Relaxed point defects in Co2Ge3S3 (R-3)

Each is one defect in a periodic cell, named by the atoms that it adds and removes. Nearby atoms may have rearranged, and its site needn't be the most stable one. Unless it was free, the lattice is the bulk crystal's, which may come from another functional.

One Co vacancy (Co15Ge24S24, charge +1), relaxed in r2SCAN:
63
Lattice="-5.6518 -9.7892 0 -11.3036 0 0 0 -6.5261 -9.2514" pbc="T T T"
S -3.763 -10.007 -9.232
S -14.188 -15.638 -8.341
S -7.657 -14.235 -8.287
S -12.157 -9.282 -8.323
Co -11.323 -13.057 -8.177
Co -2.841 -8.22 -8.179
Co -8.487 -8.096 -8.192
Ge -14.957 -11.922 -7.823
Ge -8.389 -10.377 -7.85
Ge -4.83 -7.129 -7.795
Ge -10.465 -8.203 -7.047
Ge -1.946 -6.406 -7.043
Ge -15.844 -14.615 -6.909
Ge -9.397 -13.186 -6.894
Ge -6.675 -4.861 -6.865
Ge -12.141 -11.362 -6.849
Ge -2.919 -9.183 -6.077
Ge -7.555 -7.724 -6.101
Ge -6.477 -12.566 -5.967
Co -8.472 -11.4 -5.755
Co -14.149 -11.452 -5.687
Co -11.326 -6.509 -5.733
Co -5.637 -6.537 -5.702
S -10.441 -10.305 -5.569
S -3.72 -5.355 -5.541
S -8.383 -3.895 -5.509
S -7.583 -9.6 -4.66
S -4.816 -11.564 -4.608
S -4.531 -8.212 -4.639
S -12.425 -8.113 -4.648
S -9.376 -6.708 -4.617
S -12.121 -4.799 -4.571
S -8.511 -12.41 -3.731
S -13.235 -10.948 -3.719
S -6.496 -6.018 -3.699
Co -11.308 -9.781 -3.578
Co -2.816 -4.873 -3.57
Co -5.653 -9.798 -3.547
Co -8.464 -4.925 -3.543
Ge -9.403 -8.582 -3.159
Ge -14.057 -7.131 -3.187
Ge -10.446 -3.881 -3.119
Ge -10.266 -11.46 -2.417
Ge -4.799 -4.967 -2.407
Ge -7.551 -3.157 -2.401
Ge -15.056 -9.894 -2.237
Ge -6.485 -8.085 -2.193
Ge -1.048 -1.584 -2.223
Ge -12.134 -9.195 -1.49
Ge -13.215 -4.45 -1.481
Ge -8.54 -5.912 -1.438
Co -8.489 -8.18 -1.058
Co -14.123 -8.129 -1.106
Co -11.298 -3.265 -1.067
Co -5.662 -3.248 -1.107
S -4.755 -7.01 -0.974
S -9.367 -2.076 -0.928
S -2.792 -0.651 -0.92
S -13.218 -6.362 -0.05
S -10.505 -8.294 -0.034
S -10.189 -4.948 -0.009
S -6.817 -4.802 -0.031
S -6.481 -1.478 -0.004

One Co vacancy (Co15Ge24S24, charge +3), relaxed in r2SCAN:
63
Lattice="-5.6518 -9.7892 0 -11.3036 0 0 0 -6.5261 -9.2514" pbc="T T T"
S -6.751 -11.369 -9.245
S -3.725 -9.952 -9.241
S -6.474 -8.047 -9.232
S -7.634 -14.182 -8.33
S -12.153 -9.319 -8.33
S -8.478 -5.882 -8.332
Co -11.306 -13.056 -8.181
Co -5.686 -13.06 -8.165
Co -2.786 -8.18 -8.166
Co -8.47 -8.122 -8.169
Ge -3.751 -11.806 -7.793
Ge -8.355 -10.423 -7.801
Ge -4.851 -7.134 -7.794
Ge -15.701 -14.545 -6.992
Ge -10.394 -8.5 -6.996
Ge -2.172 -6.31 -7.008
Ge -9.431 -13.108 -6.852
Ge -12.196 -11.399 -6.855
Ge -6.64 -4.859 -6.857
Ge -6.507 -12.461 -6.056
Ge -7.543 -7.716 -6.052
Ge -2.903 -9.191 -6.049
Co -14.158 -11.459 -5.686
Co -8.5 -11.376 -5.69
Co -5.606 -6.533 -5.692
S -14.03 -13.668 -5.508
S -10.474 -10.367 -5.505
S -3.747 -5.313 -5.507
S -12.454 -8.159 -4.721
S -9.307 -6.715 -4.702
S -0.832 -4.719 -4.73
S -4.846 -11.551 -4.635
S -7.575 -9.604 -4.634
S -4.527 -8.216 -4.629
S -13.26 -10.971 -3.693
S -6.475 -6.006 -3.693
S -2.865 -2.616 -3.694
Co -11.336 -9.789 -3.565
Co -8.449 -4.929 -3.569
Co -2.796 -4.863 -3.576
Co -5.652 -9.79 -3.536
Ge -9.403 -8.562 -3.202
Ge -14.017 -7.151 -3.208
Ge -10.478 -3.87 -3.204
Ge -10.262 -11.463 -2.393
Ge -4.784 -4.951 -2.4
Ge -7.546 -3.158 -2.392
Ge -15.061 -9.906 -2.225
Ge -6.504 -8.094 -2.223
Ge -1.038 -1.588 -2.226
Ge -12.147 -9.187 -1.475
Ge -8.574 -5.934 -1.483
Ge -13.18 -4.47 -1.484
Co -8.49 -8.184 -1.059
Co -14.151 -8.132 -1.055
Co -11.27 -3.27 -1.063
Co -5.646 -3.262 -1.075
S -8.435 -10.431 -0.927
S -4.815 -7.03 -0.941
S -9.344 -2.099 -0.93
S -10.504 -8.3 -0.025
S -13.243 -6.325 -0.018
S -10.161 -4.953 -0.019

One Co vacancy (Co15Ge24S24, charge -1), loosely relaxed in r2SCAN:
63
Lattice="-5.6518 -9.7892 0 -11.3036 0 0 0 -6.5261 -9.2514" pbc="T T T"
S -3.746 -10.039 -9.211
S -6.473 -8.01 -9.243
S -14.209 -15.622 -8.323
S -7.669 -14.261 -8.32
S -12.149 -9.267 -8.325
Co -11.29 -13.058 -8.174
Co -2.835 -8.208 -8.184
Co -8.481 -8.105 -8.186
Ge -14.935 -12.033 -7.808
Ge -8.363 -10.388 -7.816
Ge -4.817 -7.119 -7.794
Ge -10.46 -8.184 -7.043
Ge -1.94 -6.4 -7.048
Ge -15.955 -14.415 -6.921
Ge -9.375 -13.184 -6.888
Ge -12.148 -11.361 -6.86
Ge -6.703 -4.855 -6.88
Ge -2.915 -9.198 -6.099
Ge -7.559 -7.713 -6.102
Ge -6.463 -12.639 -6.001
Co -14.12 -11.437 -5.69
Co -8.449 -11.415 -5.726
Co -11.326 -6.487 -5.739
Co -5.642 -6.527 -5.711
S -10.444 -10.31 -5.569
S -14.048 -13.657 -5.505
S -3.713 -5.352 -5.528
S -7.574 -9.603 -4.664
S -12.422 -8.108 -4.657
S -4.85 -11.566 -4.616
S -4.529 -8.212 -4.644
S -9.382 -6.691 -4.633
S -12.131 -4.836 -4.491
S -13.245 -10.95 -3.697
S -6.51 -6.002 -3.713
S -2.858 -2.628 -3.717
Co -11.312 -9.785 -3.576
Co -5.652 -9.785 -3.536
Co -8.468 -4.912 -3.543
Co -2.837 -4.884 -3.539
Ge -9.41 -8.582 -3.182
Ge -14.058 -7.139 -3.178
Ge -10.456 -3.867 -3.124
Ge -10.267 -11.47 -2.412
Ge -4.809 -4.983 -2.392
Ge -7.549 -3.155 -2.388
Ge -15.043 -9.899 -2.241
Ge -6.488 -8.079 -2.219
Ge -1.04 -1.579 -2.228
Ge -12.137 -9.202 -1.489
Ge -13.22 -4.445 -1.459
Ge -8.537 -5.913 -1.442
Co -8.507 -8.186 -1.085
Co -14.107 -8.141 -1.114
S -4.774 -7.038 -1.053
Co -11.292 -3.254 -1.066
Co -5.662 -3.257 -1.095
S -8.451 -10.445 -0.933
S -9.361 -2.079 -0.919
S -13.173 -6.351 -0.075
S -10.497 -8.302 -0.036
S -10.174 -4.942 -0.005
S -6.807 -4.815 -0.014

One Co vacancy (Co15Ge24S24, charge -3), loosely relaxed in r2SCAN:
63
Lattice="-5.6518 -9.7892 0 -11.3036 0 0 0 -6.5261 -9.2514" pbc="T T T"
S -6.448 -8.024 -9.25
S -3.707 -10.008 -9.234
S -7.661 -14.25 -8.307
S -12.143 -9.263 -8.33
S -8.513 -5.878 -8.306
Co -11.302 -13.059 -8.165
Co -2.817 -8.183 -8.177
Co -8.456 -8.147 -8.187
Ge -8.374 -10.41 -7.822
Ge -4.805 -7.124 -7.784
Ge -3.925 -11.945 -7.701
Ge -15.964 -14.569 -6.987
Ge -10.442 -8.201 -7.036
Ge -1.902 -6.401 -7.04
Ge -9.384 -13.172 -6.869
Ge -12.194 -11.367 -6.861
Ge -6.71 -4.856 -6.867
Ge -6.409 -12.461 -6.2
Ge -2.918 -9.211 -6.103
Ge -7.545 -7.731 -6.104
Co -14.131 -11.434 -5.667
Co -8.454 -11.409 -5.719
Co -11.297 -6.531 -5.726
Co -5.641 -6.531 -5.706
S -10.472 -10.311 -5.566
S -14.036 -13.665 -5.508
S -3.707 -5.352 -5.525
S -7.566 -9.612 -4.655
S -4.832 -11.563 -4.576
S -4.525 -8.213 -4.63
S -12.434 -8.119 -4.616
S -9.369 -6.706 -4.644
S -12.109 -4.814 -4.555
S -8.479 -12.414 -3.734
S -13.247 -10.938 -3.665
S -6.505 -6.002 -3.706
Co -11.311 -9.781 -3.557
Co -5.644 -9.776 -3.508
Co -8.474 -4.916 -3.549
Co -2.815 -4.886 -3.545
Ge -9.401 -8.592 -3.179
Ge -14.035 -7.138 -3.158
Ge -10.475 -3.861 -3.159
Ge -10.244 -11.469 -2.424
Ge -4.786 -4.975 -2.399
Ge -7.553 -3.157 -2.39
Ge -15.03 -9.895 -2.223
Ge -6.478 -8.068 -2.202
Ge -1.031 -1.586 -2.225
Ge -12.144 -9.207 -1.479
Ge -8.573 -5.915 -1.467
Ge -13.222 -4.462 -1.442
Co -8.502 -8.18 -1.085
Co -14.109 -8.136 -1.096
Co -11.291 -3.269 -1.072
Co -5.649 -3.247 -1.13
S -4.769 -7.02 -1.03
S -8.437 -10.428 -0.932
S -9.352 -2.096 -0.918
S -6.862 -4.798 -0.096
S -10.498 -8.299 -0.028
S -13.218 -6.342 -0.037
S -10.193 -4.956 -0.008

One Co vacancy (Co15Ge24S24, charge +2, atomic moments summing to 0.8 μB), relaxed in r2SCAN:
63
Lattice="-5.6518 -9.7892 0 -11.3036 0 0 0 -6.5261 -9.2514" pbc="T T T"
S -6.764 -11.363 -9.244
S -3.728 -9.967 -9.24
S -6.462 -8.04 -9.232
S -7.627 -14.183 -8.338
S -12.158 -9.312 -8.326
S -8.475 -5.888 -8.334
Co -11.305 -13.054 -8.17
Co -5.69 -13.06 -8.171
Co -2.787 -8.188 -8.171
Co -8.461 -8.117 -8.174
Ge -3.757 -11.832 -7.789
Ge -8.372 -10.403 -7.795
Ge -4.822 -7.128 -7.79
Ge -15.816 -14.672 -7.008
Ge -10.434 -8.354 -7
Ge -2.012 -6.346 -7.023
Ge -6.66 -4.856 -6.851
Ge -9.419 -13.129 -6.849
Ge -12.184 -11.384 -6.848
Ge -6.506 -12.467 -6.06
Ge -2.902 -9.192 -6.054
Ge -7.538 -7.716 -6.06
Co -14.158 -11.463 -5.69
Co -8.501 -11.378 -5.695
Co -5.601 -6.529 -5.696
S -10.47 -10.324 -5.528
S -3.704 -5.34 -5.529
S -8.424 -3.903 -5.532
S -12.456 -8.148 -4.695
S -9.316 -6.727 -4.685
S -0.822 -4.716 -4.686
S -4.846 -11.552 -4.636
S -7.577 -9.604 -4.637
S -4.524 -8.212 -4.628
S -13.258 -10.976 -3.698
S -6.474 -6.004 -3.698
S -2.872 -2.616 -3.7
Co -11.336 -9.786 -3.563
Co -8.46 -4.931 -3.566
Co -2.797 -4.864 -3.57
Co -5.651 -9.788 -3.537
Ge -9.404 -8.564 -3.196
Ge -14.018 -7.146 -3.198
Ge -10.479 -3.865 -3.191
Ge -10.266 -11.464 -2.398
Ge -4.786 -4.952 -2.405
Ge -7.547 -3.161 -2.401
Ge -15.06 -9.903 -2.225
Ge -6.505 -8.091 -2.225
Ge -1.039 -1.586 -2.227
Ge -12.144 -9.187 -1.474
Ge -8.573 -5.927 -1.475
Ge -13.186 -4.466 -1.476
Co -8.492 -8.181 -1.062
Co -14.147 -8.134 -1.06
Co -11.275 -3.264 -1.062
Co -5.65 -3.263 -1.081
S -8.437 -10.431 -0.928
S -4.815 -7.032 -0.937
S -9.342 -2.095 -0.927
S -10.501 -8.295 -0.021
S -13.241 -6.328 -0.014
S -10.166 -4.949 -0.012

One Ge vacancy (Co16Ge23S24, charge +2, atomic moments summing to 1.9 μB), relaxed in r2SCAN:
63
Lattice="-5.6518 -9.7892 0 -11.3036 0 0 0 -6.5261 -9.2514" pbc="T T T"
S -6.765 -11.373 -9.249
S -3.725 -9.96 -9.237
S -6.457 -8.008 -9.232
S -12.131 -9.26 -8.353
S -7.601 -14.223 -8.29
Co -2.816 -8.232 -8.253
S -8.516 -5.89 -8.34
Co -5.699 -13.074 -8.175
Co -11.303 -13.046 -8.183
Co -8.454 -8.143 -8.201
Ge -3.748 -11.863 -7.783
Ge -8.384 -10.401 -7.801
Ge -4.788 -7.074 -7.793
Ge -15.856 -14.712 -6.985
Ge -10.404 -8.256 -7
Ge -12.354 -14.633 -6.882
Ge -9.394 -13.165 -6.864
Ge -12.153 -11.357 -6.858
Ge -6.503 -12.451 -6.1
Ge -2.927 -9.181 -6.125
Ge -7.53 -7.74 -6.117
Co -14.137 -11.429 -5.699
Co -8.482 -11.38 -5.708
Co -5.621 -6.504 -5.682
S -10.458 -10.306 -5.557
Co -11.202 -6.548 -5.639
S -14.067 -13.679 -5.54
S -3.982 -5.137 -5.374
S -4.835 -11.555 -4.654
S -4.518 -8.201 -4.651
S -12.155 -4.769 -4.652
S -7.573 -9.596 -4.643
S -12.431 -8.079 -4.65
S -9.324 -6.713 -4.642
S -8.5 -12.392 -3.707
S -13.244 -10.954 -3.717
S -6.522 -6.05 -3.66
Co -11.326 -9.775 -3.564
Co -5.642 -9.79 -3.553
Co -8.47 -4.938 -3.555
Co -2.859 -4.868 -3.579
Ge -9.393 -8.597 -3.16
Ge -14.054 -7.139 -3.186
Ge -10.475 -3.861 -3.194
Ge -10.271 -11.467 -2.424
Ge -4.815 -4.996 -2.356
Ge -7.548 -3.156 -2.403
Ge -1.026 -1.599 -2.258
Ge -15.046 -9.905 -2.24
Ge -6.495 -8.117 -2.213
Ge -12.143 -9.194 -1.468
Ge -13.194 -4.46 -1.476
Ge -8.554 -5.92 -1.446
Co -14.141 -8.129 -1.078
Co -11.274 -3.273 -1.086
Co -5.641 -3.251 -1.072
S -8.446 -10.471 -0.972
Co -8.455 -8.21 -0.984
S -4.815 -7.065 -0.917
S -9.343 -2.101 -0.938
S -10.494 -8.295 -0.007
S -13.241 -6.331 -0.025
S -10.176 -4.949 -0.022

One Ge vacancy (Co16Ge23S24, charge +4), loosely relaxed in r2SCAN:
63
Lattice="-5.6518 -9.7892 0 -11.3036 0 0 0 -6.5261 -9.2514" pbc="T T T"
S -6.784 -11.406 -9.25
S -10.104 -11.449 -9.221
S -4.001 -9.854 -8.934
S -7.615 -14.235 -8.332
Co -11.344 -13.009 -8.274
S -12.183 -9.302 -8.323
S -8.527 -5.897 -8.345
Co -5.674 -13.073 -8.18
Co -2.88 -8.232 -8.198
Co -8.465 -8.137 -8.202
Ge -3.741 -11.895 -7.793
Ge -8.347 -10.391 -7.768
Ge -4.843 -7.039 -7.823
Ge -10.451 -8.242 -7.028
Ge -1.89 -6.444 -7.034
Ge -10.275 -4.959 -7.031
Ge -12.398 -14.644 -6.9
Ge -9.382 -13.171 -6.878
Ge -12.169 -11.329 -6.884
Ge -6.474 -12.485 -6.08
Ge -7.556 -7.72 -6.087
Ge -2.887 -9.197 -6.038
Co -14.119 -11.467 -5.673
Co -8.489 -11.406 -5.672
Co -11.303 -6.544 -5.715
Co -5.614 -6.487 -5.693
S -14.096 -13.708 -5.56
S -10.462 -10.314 -5.565
S -3.696 -5.383 -5.562
S -4.826 -11.564 -4.639
S -7.578 -9.61 -4.637
S -4.529 -8.211 -4.632
S -12.421 -8.116 -4.618
S -9.367 -6.726 -4.628
S -12.11 -4.78 -4.63
S -13.255 -10.969 -3.682
S -6.485 -6.005 -3.685
Co -2.823 -4.868 -3.664
S -2.863 -2.648 -3.686
Co -11.335 -9.804 -3.568
Co -8.458 -4.93 -3.572
Co -5.652 -9.794 -3.547
Ge -9.393 -8.6 -3.185
Ge -14.059 -7.146 -3.208
Ge -10.441 -3.828 -3.174
Ge -10.238 -11.454 -2.385
Ge -4.783 -5.008 -2.362
Ge -7.531 -3.172 -2.405
Ge -15.054 -9.882 -2.234
Ge -6.511 -8.109 -2.224
Ge -1.004 -1.582 -2.202
Ge -12.15 -9.167 -1.493
Ge -8.556 -5.937 -1.469
Co -8.496 -8.202 -1.063
Co -14.126 -8.077 -1.04
Co -11.193 -3.247 -1.03
Co -5.621 -3.247 -0.989
S -4.82 -7.052 -0.916
S -9.351 -2.107 -0.924
S -2.784 -0.653 -0.915
S -13.244 -6.3 -0.056
S -10.489 -8.282 -0.035
S -6.504 -1.439 -0.029

One Ge vacancy (Co16Ge23S24, charge -2, atomic moments summing to 1.9 μB), loosely relaxed in r2SCAN:
63
Lattice="-5.6518 -9.7892 0 -11.3036 0 0 0 -6.5261 -9.2514" pbc="T T T"
S -6.431 -8.012 -9.211
S -7.589 -14.322 -8.252
S -12.128 -9.267 -8.341
S -8.519 -5.889 -8.346
Co -11.294 -13.048 -8.168
Co -5.675 -13.044 -8.191
Co -2.804 -8.216 -8.225
Co -8.46 -8.143 -8.192
Ge -3.763 -11.854 -7.791
Ge -8.392 -10.396 -7.789
Ge -4.735 -7.07 -7.729
Ge -15.973 -14.764 -7.075
Ge -10.449 -8.185 -7.054
Ge -9.349 -13.236 -6.872
Ge -12.15 -11.364 -6.849
Ge -6.689 -4.831 -6.841
Ge -6.505 -12.469 -6.125
Ge -2.9 -9.143 -6.115
Ge -7.558 -7.725 -6.094
Co -14.14 -11.414 -5.704
Co -8.481 -11.404 -5.713
Co -11.259 -6.538 -5.677
Co -5.679 -6.52 -5.689
S -10.458 -10.312 -5.555
S -14.088 -13.681 -5.547
S -3.846 -5.246 -5.469
S -4.844 -11.545 -4.66
S -7.586 -9.608 -4.647
S -4.532 -8.189 -4.645
S -12.432 -8.089 -4.638
S -9.34 -6.719 -4.582
S -12.14 -4.763 -4.65
S -13.253 -10.947 -3.717
S -6.509 -6.015 -3.677
S -2.856 -2.618 -3.704
Co -11.316 -9.779 -3.553
Co -5.65 -9.784 -3.537
Co -8.463 -4.915 -3.538
Co -2.818 -4.866 -3.533
Ge -14.041 -7.12 -3.184
Ge -10.473 -3.868 -3.185
Ge -9.397 -8.586 -3.144
Ge -10.262 -11.46 -2.4
Ge -4.798 -4.956 -2.402
Ge -7.549 -3.149 -2.407
Ge -15.054 -9.89 -2.24
Ge -6.517 -8.099 -2.21
Ge -1.041 -1.59 -2.24
Ge -12.131 -9.201 -1.456
Ge -13.197 -4.472 -1.469
Ge -8.55 -5.928 -1.442
Co -8.49 -8.171 -1.059
Co -14.131 -8.136 -1.091
Co -11.28 -3.27 -1.09
Co -5.658 -3.265 -1.103
S -8.429 -10.427 -0.928
S -4.814 -7.05 -0.928
S -9.351 -2.086 -0.931
S -10.48 -8.28 -0.016
S -13.223 -6.344 -0.022
S -10.175 -4.943 -0.011
S -6.781 -4.849 0
S -3.717 -3.486 -0.016

One Ge vacancy (Co16Ge23S24, charge -4), loosely relaxed in r2SCAN:
63
Lattice="-5.6518 -9.7892 0 -11.3036 0 0 0 -6.5261 -9.2514" pbc="T T T"
S -6.782 -11.363 -9.247
S -6.429 -8.006 -9.218
S -14.18 -15.672 -8.343
S -7.627 -14.287 -8.26
S -12.163 -9.246 -8.324
Co -2.862 -8.334 -8.269
Co -11.296 -13.047 -8.174
Co -5.694 -13.048 -8.192
Co -8.463 -8.131 -8.195
Ge -3.778 -11.868 -7.78
Ge -8.395 -10.376 -7.776
Ge -4.664 -7.117 -7.694
Ge -10.481 -8.117 -7.072
Ge -10.416 -5.053 -7.105
Ge -9.362 -13.213 -6.877
Ge -12.152 -11.347 -6.86
Ge -6.682 -4.827 -6.835
Ge -2.894 -9.14 -6.16
Ge -6.507 -12.491 -6.115
Ge -7.555 -7.714 -6.096
Co -14.131 -11.419 -5.705
Co -8.48 -11.402 -5.713
Co -5.673 -6.522 -5.686
S -10.465 -10.32 -5.552
Co -11.167 -6.539 -5.612
S -14.047 -13.675 -5.532
S -3.88 -5.194 -5.447
S -4.838 -11.546 -4.664
S -7.58 -9.61 -4.654
S -4.525 -8.191 -4.652
S -12.41 -8.063 -4.67
S -12.128 -4.808 -4.681
S -9.324 -6.712 -4.571
S -13.252 -10.932 -3.72
S -6.508 -6.022 -3.671
S -2.841 -2.618 -3.695
Co -11.316 -9.774 -3.55
Co -5.65 -9.785 -3.535
Co -8.449 -4.907 -3.524
Co -2.802 -4.87 -3.534
Ge -14.016 -7.127 -3.201
Ge -10.481 -3.87 -3.191
Ge -9.394 -8.585 -3.146
Ge -10.252 -11.445 -2.386
Ge -4.787 -4.955 -2.403
Ge -7.546 -3.134 -2.411
Ge -15.051 -9.884 -2.245
Ge -6.524 -8.108 -2.208
Ge -1.046 -1.582 -2.222
Ge -12.129 -9.201 -1.458
Ge -13.199 -4.477 -1.467
Ge -8.55 -5.925 -1.436
Co -8.498 -8.17 -1.065
Co -14.13 -8.137 -1.096
Co -11.283 -3.264 -1.085
Co -5.661 -3.269 -1.114
S -4.82 -7.054 -0.926
S -9.357 -2.079 -0.932
S -2.769 -0.652 -0.876
S -10.482 -8.28 -0.026
S -13.221 -6.351 -0.029
S -10.181 -4.932 -0.008
S -3.719 -3.511 -0.03

One Ge vacancy (Co16Ge23S24, charge +3, atomic moments summing to 0.9 μB), relaxed in r2SCAN:
63
Lattice="-5.6518 -9.7892 0 -11.3036 0 0 0 -6.5261 -9.2514" pbc="T T T"
S -6.764 -11.374 -9.246
S -3.722 -9.962 -9.239
S -6.458 -8.012 -9.231
S -12.13 -9.26 -8.353
S -7.605 -14.232 -8.28
Co -2.815 -8.235 -8.258
S -8.516 -5.891 -8.34
Co -5.702 -13.076 -8.175
Co -11.303 -13.044 -8.188
Co -8.45 -8.137 -8.2
Ge -3.745 -11.864 -7.787
Ge -8.382 -10.394 -7.806
Ge -4.791 -7.074 -7.808
Ge -15.856 -14.706 -6.984
Ge -10.405 -8.25 -6.996
Ge -12.36 -14.632 -6.892
Ge -9.389 -13.144 -6.878
Ge -12.153 -11.35 -6.863
Ge -6.498 -12.433 -6.105
Ge -2.938 -9.191 -6.135
Ge -7.522 -7.731 -6.118
Co -14.137 -11.435 -5.697
Co -8.48 -11.37 -5.713
Co -5.597 -6.491 -5.666
S -10.455 -10.299 -5.562
Co -11.209 -6.54 -5.618
S -14.064 -13.685 -5.542
S -4.01 -5.121 -5.353
S -4.83 -11.559 -4.651
S -4.521 -8.209 -4.654
S -12.157 -4.762 -4.653
S -7.573 -9.591 -4.637
S -12.426 -8.083 -4.637
S -9.328 -6.716 -4.636
S -8.492 -12.389 -3.718
S -13.244 -10.957 -3.717
S -6.52 -6.061 -3.654
Co -11.332 -9.778 -3.572
Co -5.639 -9.787 -3.558
Co -8.464 -4.949 -3.557
Co -2.878 -4.858 -3.611
Ge -9.392 -8.605 -3.16
Ge -14.054 -7.146 -3.184
Ge -10.469 -3.86 -3.189
Ge -10.273 -11.475 -2.431
Ge -7.548 -3.154 -2.4
Ge -4.819 -5.012 -2.333
Ge -1.021 -1.598 -2.256
Ge -15.043 -9.912 -2.24
Ge -6.495 -8.124 -2.21
Ge -12.144 -9.2 -1.467
Ge -13.198 -4.456 -1.482
Ge -8.553 -5.924 -1.442
Co -14.14 -8.126 -1.075
Co -11.271 -3.273 -1.085
Co -5.637 -3.254 -1.069
S -8.449 -10.478 -0.98
Co -8.459 -8.22 -0.976
S -4.817 -7.068 -0.913
S -9.342 -2.102 -0.937
S -10.498 -8.298 -0.007
S -13.24 -6.327 -0.028
S -10.174 -4.949 -0.023

One Ge vacancy (Co16Ge23S24, charge +1, atomic moments summing to 1 μB), relaxed in r2SCAN:
63
Lattice="-5.6518 -9.7892 0 -11.3036 0 0 0 -6.5261 -9.2514" pbc="T T T"
S -6.778 -11.396 -9.241
S -3.717 -9.946 -9.226
S -6.453 -8.007 -9.226
S -12.126 -9.254 -8.35
S -8.514 -5.887 -8.345
S -7.601 -14.383 -8.203
Co -5.677 -13.065 -8.175
Co -11.296 -13.044 -8.186
Co -2.804 -8.21 -8.244
Co -8.453 -8.143 -8.198
Ge -3.755 -11.856 -7.784
Ge -8.382 -10.405 -7.803
Ge -4.779 -7.055 -7.793
Ge -15.875 -14.709 -7.004
Ge -10.403 -8.256 -7
Ge -12.35 -14.621 -6.882
Ge -9.334 -13.199 -6.917
Ge -12.149 -11.366 -6.855
Ge -6.501 -12.456 -6.118
Ge -2.929 -9.179 -6.128
Ge -7.532 -7.734 -6.114
Co -14.139 -11.425 -5.7
Co -8.477 -11.388 -5.716
Co -11.21 -6.544 -5.654
Co -5.624 -6.495 -5.684
S -10.455 -10.314 -5.56
S -14.067 -13.68 -5.542
S -3.995 -5.12 -5.362
S -4.84 -11.553 -4.652
S -7.572 -9.596 -4.651
S -4.521 -8.195 -4.65
S -12.431 -8.076 -4.649
S -9.335 -6.712 -4.642
S -12.152 -4.767 -4.649
S -8.499 -12.388 -3.707
S -13.247 -10.961 -3.714
S -6.526 -6.047 -3.659
Co -11.329 -9.78 -3.571
Co -8.47 -4.933 -3.553
Co -2.861 -4.864 -3.572
Co -5.643 -9.783 -3.549
Ge -9.401 -8.604 -3.155
Ge -14.058 -7.136 -3.189
Ge -10.472 -3.859 -3.19
Ge -10.261 -11.457 -2.411
Ge -4.818 -4.996 -2.35
Ge -7.544 -3.166 -2.398
Ge -1.031 -1.588 -2.25
Ge -15.048 -9.901 -2.239
Ge -6.517 -8.119 -2.199
Ge -12.144 -9.194 -1.474
Ge -13.193 -4.453 -1.475
Ge -8.559 -5.941 -1.446
Co -14.138 -8.127 -1.084
Co -11.276 -3.265 -1.087
Co -5.637 -3.249 -1.067
S -8.436 -10.445 -0.955
Co -8.496 -8.187 -1.048
S -4.82 -7.066 -0.917
S -9.343 -2.098 -0.936
S -10.491 -8.282 -0.029
S -13.235 -6.325 -0.029
S -10.175 -4.94 -0.018

One Ge vacancy (Co16Ge23S24, charge -1, atomic moments summing to 2.8 μB), loosely relaxed in r2SCAN:
63
Lattice="-5.6518 -9.7892 0 -11.3036 0 0 0 -6.5261 -9.2514" pbc="T T T"
S -6.781 -11.38 -9.245
S -6.428 -8.016 -9.209
S -12.124 -9.269 -8.344
S -8.512 -5.89 -8.347
S -7.608 -14.341 -8.22
Co -5.68 -13.053 -8.185
Co -11.294 -13.044 -8.181
Co -2.802 -8.222 -8.226
Co -8.45 -8.138 -8.192
Ge -3.761 -11.865 -7.792
Ge -8.385 -10.388 -7.794
Ge -4.733 -7.064 -7.762
Ge -15.964 -14.761 -7.065
Ge -10.447 -8.188 -7.055
Ge -12.36 -14.622 -6.876
Ge -9.337 -13.187 -6.915
Ge -12.148 -11.361 -6.855
Ge -6.495 -12.46 -6.123
Ge -2.898 -9.157 -6.121
Ge -7.56 -7.711 -6.09
Co -14.136 -11.424 -5.704
Co -8.471 -11.39 -5.718
Co -11.254 -6.541 -5.672
Co -5.635 -6.493 -5.678
S -10.453 -10.308 -5.562
S -14.08 -13.691 -5.549
S -3.997 -5.114 -5.365
S -4.836 -11.551 -4.657
S -12.138 -4.769 -4.658
S -7.573 -9.599 -4.647
S -4.524 -8.192 -4.647
S -12.427 -8.092 -4.638
S -9.334 -6.719 -4.584
S -8.491 -12.389 -3.706
S -13.246 -10.954 -3.719
S -6.522 -6.043 -3.654
Co -11.314 -9.784 -3.56
Co -2.852 -4.871 -3.58
Co -5.641 -9.783 -3.543
Co -8.457 -4.923 -3.539
Ge -14.043 -7.139 -3.187
Ge -10.468 -3.871 -3.186
Ge -9.392 -8.592 -3.145
Ge -10.259 -11.464 -2.402
Ge -4.813 -4.993 -2.359
Ge -7.545 -3.152 -2.407
Ge -15.047 -9.901 -2.241
Ge -6.518 -8.119 -2.198
Ge -1.032 -1.584 -2.238
Ge -12.128 -9.203 -1.466
Ge -13.211 -4.462 -1.469
Ge -8.551 -5.936 -1.44
Co -14.128 -8.139 -1.091
Co -11.282 -3.27 -1.098
Co -5.652 -3.269 -1.099
Co -8.492 -8.182 -1.048
S -8.427 -10.434 -0.928
S -4.814 -7.065 -0.916
S -9.348 -2.091 -0.93
S -10.484 -8.28 -0.025
S -13.223 -6.343 -0.035
S -10.175 -4.938 -0.018
S -3.714 -3.489 -0.016
